Relaxed structures: amorphous Si50Al21La17Sr12 oxide

A learned potential made each cell by melting and quenching, and DFT then relaxed it at 0 K.

A cell of the glass, with its volume free (Al8La6O64Si19Sr5), relaxed in r2SCAN+rVV10:
102
Lattice="11.2241 0 0 0 11.2241 0 0 0 11.2241" pbc="T T T"
La 10.816 0.665 0.023
Si 9.212 3.9 0.061
O 7.942 7.406 0.142
O 10.123 9.316 0.181
Si 6.208 11.129 0.169
O 2.945 0.279 0.33
Si 0.065 8.239 0.426
Al 8.396 9.127 0.415
O 10.58 4.153 0.9
O 7.851 4.272 0.861
O 5.481 5.67 0.971
O 10.746 6.869 1.094
O 1.177 9.089 1.249
O 5.524 3.074 1.39
Si 6.384 4.48 1.514
O 1.7 5.389 1.478
Si 0.113 5.41 1.611
O 5.889 0.455 1.678
Si 2.692 0.459 1.874
O 3.477 7.779 1.902
Sr 5.921 7.859 2.07
O 7.975 9.215 2.107
O 1.17 1.005 2.184
Si 2.361 8.83 2.336
Si 5.27 1.801 2.356
O 3.676 1.55 2.639
O 2.924 10.303 2.73
O 10.157 11.164 2.829
O 6.779 4.703 3.104
O 10.887 5.328 3.177
O 10.425 2.45 3.269
Al 9.028 9.879 3.306
Si 0.014 1.036 3.386
O 1.547 8.179 3.598
O 5.894 2.196 3.809
O 10.027 8.479 3.751
Sr 2.348 5.8 3.871
Al 10.992 3.864 4.206
Sr 8.736 6.285 4.178
Al 5.88 3.91 4.371
O 6.545 7.351 4.39
Sr 8.35 2.113 4.511
Si 0.229 8.475 4.525
O 1.428 3.704 4.584
O 8.073 10.672 4.56
O 4.263 4.457 4.702
O 0.653 0.955 4.849
O 9.652 4.126 5.311
La 2.778 2.012 5.388
O 0.247 7.065 5.405
O 0.401 9.702 5.471
Si 5.655 7.663 5.675
O 5.029 9.136 5.706
O 6.839 3.919 5.833
O 4.436 6.586 5.896
Si 8.077 10.8 6.167
Si 4.137 4.959 6.338
O 9.001 0.885 6.555
O 2.533 5.138 6.637
O 9.171 6.933 6.649
O 3.752 0.383 6.783
O 4.343 3.22 6.779
Al 5.006 10.439 6.837
O 6.633 11.161 6.828
Si 10.762 7.088 6.873
O 8.785 9.569 6.926
O 6.579 7.476 7.094
La 0.011 11.123 7.153
Al 5.97 3.527 7.342
O 1.671 1.866 7.639
La 9.063 4.381 7.56
O 0.109 5.717 7.575
O 5.12 5.128 7.765
Al 8.193 8.184 7.818
O 0.126 8.319 7.758
Si 1.687 5.508 7.95
O 7.241 2.987 8.33
O 10.645 3.03 8.353
Al 5.849 6.544 8.439
O 2.258 6.948 8.506
O 4.763 9.934 8.552
Si 0.945 2.788 8.788
O 1.867 9.824 8.85
Si 1.341 8.321 8.859
La 7.991 0.914 9.006
O 1.749 4.276 9
O 9.24 7.481 9.091
O 7.164 9.047 9.109
O 10.146 0.104 9.227
La 3.274 0.556 9.233
O 7.222 5.878 9.197
O 4.979 7.529 9.591
Si 5.62 9.037 9.581
O 1.211 1.935 10.134
Si 8.423 6.523 10.086
O 5.738 0.849 10.189
O 9.322 5.129 10.191
O 0.871 7.785 10.319
O 9.165 2.37 10.801
Sr 3.329 6.203 11.179
O 5.533 9.606 11.154
O 7.815 10.803 11.208

A cell of the glass, with its volume free (Al8La6O61Si18Sr4), relaxed in r2SCAN+rVV10:
97
Lattice="10.9698 0 0 0 10.9698 0 0 0 10.9698" pbc="T T T"
O 1.422 9.463 0.045
O 7.243 9.548 0
Si 2.564 10.652 0.064
Al 6.346 8.087 0.229
Sr 8.471 5.571 0.414
Si 2.031 4.881 0.45
O 0.757 5.871 0.545
Si 8.275 10.616 0.578
O 3.4 5.819 0.703
O 4.65 8.164 0.658
O 5.886 1.862 0.798
O 9.811 10.17 0.776
O 2.166 3.759 1.573
Si 3.744 7.202 1.554
O 2.786 0.026 1.672
Sr 0.756 1.724 1.708
La 4.591 3.86 1.844
O 7.092 7.592 1.782
O 7.678 0.247 2.032
O 6.64 5.016 2.016
La 0.242 7.876 2.04
Si 6.364 1.195 2.166
O 2.423 7.729 2.261
O 9.681 5.656 2.67
Si 6.417 6.439 2.705
O 5.206 0.215 2.776
O 4.749 6.628 2.768
Si 3.569 0.335 3.04
O 10.147 2.809 3.244
O 3.173 1.932 3.338
O 6.454 2.411 3.267
O 10.795 0.185 3.489
Si 9.707 4.323 3.581
O 9.281 8.889 3.703
Sr 6.777 9.425 3.881
O 4.243 4.143 4.181
O 6.829 6.77 4.229
O 3.193 10.346 4.206
O 8.219 4.149 4.29
Si 10.427 9.839 4.418
Al 9.988 1.373 4.579
Si 7.37 2.787 4.6
O 0.643 8.76 4.637
Si 3.331 2.936 4.678
O 8.236 1.456 4.838
O 10.653 4.844 4.856
La 8.964 6.999 5.201
O 1.982 3.608 5.312
Sr 4.609 6.233 5.383
O 3.999 1.946 5.747
O 9.946 10.68 5.725
O 10.769 2.291 5.829
Si 0.445 3.741 5.801
O 5.083 8.865 5.771
O 6.557 3.119 5.956
La 2.522 9.47 6.091
O 7.692 8.976 6.182
O 2.69 7.06 6.578
Si 6.25 8.616 6.873
O 2.007 0.776 7.157
Si 3.479 1.467 7.214
O 9.673 6.512 7.197
O 6.214 7.018 7.201
O 0.179 4.294 7.327
Si 6.901 3.493 7.508
O 8.363 4.254 7.509
O 4.464 0.306 7.676
La 8.598 10.905 7.7
Si 9.748 5.063 7.856
O 5.79 4.56 8.007
O 3.333 2.828 8.099
Si 2.853 7.161 8.181
O 6.196 9.438 8.294
O 3.505 8.644 8.383
O 6.668 2.204 8.483
O 9.457 2.046 8.576
O 3.956 6.009 8.72
Al 5.792 6.193 8.666
La 0.863 2.15 8.816
Al 4.579 9.979 8.813
O 10.311 10.224 8.864
O 1.472 7.011 8.951
Al 3.782 4.182 9.118
O 10.026 5.245 9.438
O 2.166 4.272 9.916
Al 0.194 6.501 9.943
Si 9.043 2.289 10.13
O 6.594 6.752 10.084
Al 6.291 2.646 10.195
O 4.925 3.731 10.359
Al 10.732 9.487 10.35
O 4 10.477 10.353
O 8.214 0.884 10.483
O 1.807 1.003 10.5
O 7.88 3.393 10.49
O 10.259 7.8 10.681
O 10.399 2.558 10.91

A cell of the glass, with its volume free (Al8La6O64Si19Sr5), relaxed in r2SCAN+rVV10:
102
Lattice="11.1749 0 0 0 11.1749 0 0 0 11.1749" pbc="T T T"
Al 9.095 2.835 0.238
O 8.709 1.077 0.447
Si 4.841 1.763 0.375
Sr 2.09 9.612 0.41
O 6.729 10.346 0.557
O 7.376 7.808 0.874
O 2.649 6.809 1.092
O 9.856 6.98 1.123
Si 7.435 0.457 1.232
O 6.198 1.553 1.227
O 8.272 4.042 1.226
O 9.427 9.573 1.173
O 10.662 2.604 1.311
O 3.645 2.036 1.477
Si 8.833 8.193 1.621
La 4.842 6.601 1.726
O 1.721 3.795 1.967
Sr 10.6 0.271 2.247
O 4.954 4.33 2.194
La 0.83 6.259 2.53
Si 0.278 3.214 2.591
O 7.886 0.193 2.744
Al 3.378 3.797 2.699
O 2.083 11.006 2.678
Al 3.409 0.939 2.842
La 7.255 3.954 3.213
O 10.764 4.539 3.231
O 8.643 7.986 3.229
O 6.601 6.298 3.293
O 3.022 5.329 3.646
O 6.166 8.836 3.589
O 4.616 11.048 3.567
O 0.387 2.068 3.69
O 2.74 7.933 3.692
O 3.345 2.424 3.905
Si 7.22 7.617 3.948
Al 8.132 0.602 4.42
Si 5.591 10.11 4.438
O 8.197 2.311 4.514
Si 2.87 6.603 4.632
La 2.253 10.206 4.866
O 9.673 11.065 4.892
O 8.59 5.112 5.072
O 6.798 10.871 5.206
O 1.374 6.461 5.297
Sr 10.297 3.308 5.417
O 0.164 9.11 5.517
Si 3.262 2.448 5.567
O 7.365 7.443 5.572
O 4.655 9.415 5.617
O 4.116 6.766 5.68
O 3.153 0.889 6.033
O 4.605 3.262 5.976
Si 7.728 5.904 6.138
Si 10.485 10.418 6.155
O 1.906 2.973 6.259
Al 0.923 7.76 6.398
O 0.605 0.218 6.512
O 6.359 5.115 6.5
Si 4.108 8.149 6.546
O 2.521 8.512 6.725
Si 5.549 3.87 7.146
Al 1.683 1.443 7.278
O 9.537 10.042 7.379
O 8.489 6.165 7.566
O 10.997 7.309 7.602
La 7.046 10.031 7.627
O 6.549 2.714 7.651
O 9.147 2.738 7.758
O 10.709 4.748 7.929
O 4.999 8.136 7.876
Si 10.01 6.211 8.131
O 5.183 11.113 8.314
O 0.498 2.272 8.359
O 4.674 4.432 8.382
Si 7.778 2.238 8.605
Si 10.447 3.27 8.582
O 2.706 1.109 8.732
O 7.912 0.663 8.782
Si 3.872 0.058 9.188
Al 4.086 8.243 9.394
O 3.202 9.769 9.431
O 2.876 7.061 9.486
O 9.687 6.503 9.713
O 7.595 8.927 9.651
Sr 9.859 10.417 9.927
O 7.825 3.088 9.978
Si 4.442 4.383 9.988
O 10.335 3.332 10.176
O 2.863 4.418 10.388
O 4.966 2.919 10.465
Sr 7.613 5.442 10.555
O 0.19 8.446 10.622
O 5.244 5.56 10.737
Al 2.274 6.058 10.703
O 4.212 0.471 10.787
La 1.381 2.267 10.753
O 5.177 8.399 10.814
Si 10.725 7.031 10.862
Si 6.708 8.927 10.972
O 0.579 5.813 11.116
O 0.642 0.281 11.153

A cell of the glass, with its volume free (Al8La6O63Si19Sr4), relaxed in r2SCAN+rVV10:
100
Lattice="11.1249 0 0 0 11.1249 0 0 0 11.1249" pbc="T T T"
O 10.737 2.196 0.529
O 7.835 2.866 0.519
Al 9.123 1.493 0.567
O 5.176 4.444 0.629
O 2.381 8.33 0.777
O 8.884 10.865 0.799
O 3.765 2.306 0.937
Si 9.719 9.461 0.869
Si 1.738 9.809 0.941
O 0.165 9.866 1.006
Si 0.253 3.517 1.194
O 6.365 9.185 1.315
Sr 8.882 6.332 1.55
La 4.696 10.962 1.492
O 6.001 6.428 1.732
O 10.526 4.563 2.034
O 6.259 1.302 2.089
Si 7.334 2.52 2.055
O 1.497 3.044 2.128
O 9.206 8.718 2.184
Si 3.098 2.955 2.314
Si 5.937 7.975 2.317
O 2.305 10.392 2.378
O 8.716 1.739 2.463
O 3.667 4.386 2.644
Al 5.339 4.923 2.588
O 6.779 3.847 2.822
O 4.43 8.253 2.835
La 7.873 10.581 3.155
O 3.455 1.846 3.457
O 7.007 8.021 3.519
Si 1.711 10.281 3.915
O 0.293 9.521 3.951
O 5.483 10.439 4.006
O 9.155 6.09 4.067
O 5.256 5.516 4.313
La 0.221 4.775 4.45
Al 4.451 9.081 4.365
O 1.42 0.641 4.46
Al 8.326 7.52 4.574
Si 2.459 1.843 4.786
O 2.797 9.493 4.827
O 8.99 9.102 4.896
O 9.898 0.301 4.971
O 2.63 6.478 5.049
O 1.825 3.247 5.07
Sr 7.633 4.407 5.162
Si 10.37 9.865 5.195
O 7.725 1.706 5.271
O 9.921 3.122 5.296
Si 4.177 6.174 5.31
O 4.828 7.788 5.627
Si 9.293 1.678 5.672
O 3.388 1.232 5.992
O 7.409 7.137 6.011
Sr 5.829 0.608 6.075
O 0.117 5.982 6.497
O 0.005 9.38 6.508
Si 6.226 8.023 6.64
La 1.717 7.954 6.75
O 4.309 5.513 6.813
O 6.28 9.562 6.933
O 9.514 1.411 7.296
O 6.734 4.601 7.439
Si 2.969 0.828 7.527
O 2.702 10.372 7.735
Si 5.523 5.567 7.901
O 5.876 7.188 8.016
O 1.781 1.692 8.103
Si 10.923 5.786 8.074
O 4.408 1.105 8.226
O 6.926 1.047 8.392
Al 8.594 0.47 8.5
O 9.902 4.604 8.549
O 1.309 5.233 8.64
O 10.702 7.298 8.606
O 8.75 9.88 8.58
La 11.08 2.436 9.036
Al 10.143 8.923 9.098
Si 5.599 1.009 9.312
O 2.64 8.263 9.273
O 0.342 10.003 9.286
Al 2.032 9.958 9.312
O 5.2 5.159 9.418
La 7.695 3.995 9.51
O 9.124 1.475 9.851
Sr 6.862 8.858 9.892
O 3.093 3.67 9.98
O 5.509 2.464 10.077
Si 1.985 4.851 10.055
O 5.51 10.927 10.342
O 7.429 5.992 10.616
Si 3.146 7.586 10.663
O 9.459 8.491 10.724
O 2.621 6.072 10.833
O 4.755 7.52 10.781
Si 4.392 3.31 10.892
O 0.757 4.228 10.909
O 2.492 10.668 10.902
Al 5.7 5.999 10.987

A cell of the glass, with its volume free (Al8La6O62Si18Sr5), relaxed in r2SCAN+rVV10:
99
Lattice="11.0317 0 0 0 11.0317 0 0 0 11.0317" pbc="T T T"
O 2.307 2.975 0.017
O 5.594 7.019 0.11
O 9.373 4.436 0.276
Al 6.126 8.621 0.369
O 4.919 9.91 0.51
O 7.881 0.398 0.644
O 0.598 7.862 0.583
O 1.192 0.289 0.703
O 9.584 9.452 0.848
Si 4.455 6.12 0.85
Si 10.07 7.84 0.851
O 4.551 1.428 1.02
La 6.742 2.454 1.449
O 3.361 7.059 1.535
Si 8.225 10.102 1.484
O 7.195 8.883 1.733
Si 4.781 11.006 1.703
La 2.048 1.884 1.91
O 5.301 5.098 1.878
O 9.95 1.957 2.082
O 9.821 7.116 2.291
O 3.325 10.603 2.352
La 9.821 4.617 2.535
O 5.999 0.187 2.724
O 1.08 4.738 2.718
Sr 1.349 7.416 2.928
O 8.638 10.609 3.027
O 3.437 3.868 3.227
Si 9.389 1.11 3.331
Si 4.933 4.572 3.388
O 5.873 3.262 3.606
O 7.933 1.769 3.778
O 8.06 5.191 3.785
Si 2.141 4.59 3.921
O 1.378 9.804 3.861
Si 2.905 10.292 3.914
Sr 8.025 7.612 3.997
Al 7.083 0.029 4.183
O 3.854 9.042 4.325
O 10.503 0.768 4.413
O 4.97 5.623 4.553
O 2.438 6.022 4.575
O 3.159 0.635 4.676
O 6.443 9.457 4.805
Al 6.656 2.579 5.02
O 1.639 3.541 5.047
Al 0.043 10.205 4.959
O 10.2 4.366 5.07
O 10.107 8.756 5.084
O 5.94 0.978 5.363
Al 8.518 4.867 5.463
Si 5.005 8.989 5.472
O 8.159 0.03 5.744
Al 3.776 6.441 5.731
O 7.775 3.378 6.035
Si 0.4 3.934 6.042
Al 4.122 0.971 6.109
O 5.199 7.553 6.102
O 8.533 6.426 6.272
O 4.599 2.689 6.447
O 2.697 7.78 6.501
O 4.833 10.208 6.571
O 0.555 10.599 6.573
Al 6.679 10.564 6.597
O 0.778 5.266 6.92
O 0.089 2.734 7.001
O 3.936 5.311 7.091
La 9.371 1.446 7.211
La 9.712 8.078 7.162
O 2.934 0.801 7.466
Si 4.496 3.887 7.519
O 7.407 9.045 7.465
Si 1.529 0.039 7.794
Si 2.438 8.098 8.039
O 6.016 4.154 8.073
O 6.695 0.239 8.305
O 0.963 7.335 8.421
Si 0.668 5.721 8.458
Sr 5.78 6.878 8.465
O 2.011 9.645 8.499
O 0.564 0.803 8.832
O 8.414 2.783 8.836
O 3.632 3.349 8.824
Si 7.591 9.975 8.834
O 10.143 5.607 8.909
O 9.151 10.372 8.937
O 3.579 7.749 9.101
Si 7.149 3.696 9.179
Sr 4.626 1.167 9.532
O 1.605 4.952 9.477
O 7.633 5.258 9.554
O 6.953 9.06 9.967
Si 2.84 4.106 10.065
Si 9.116 5.544 10.188
O 6.289 2.953 10.349
La 10.338 0.732 10.677
O 3.908 5.118 10.719
O 9.148 7.09 10.743
Sr 2.526 8.996 11.02
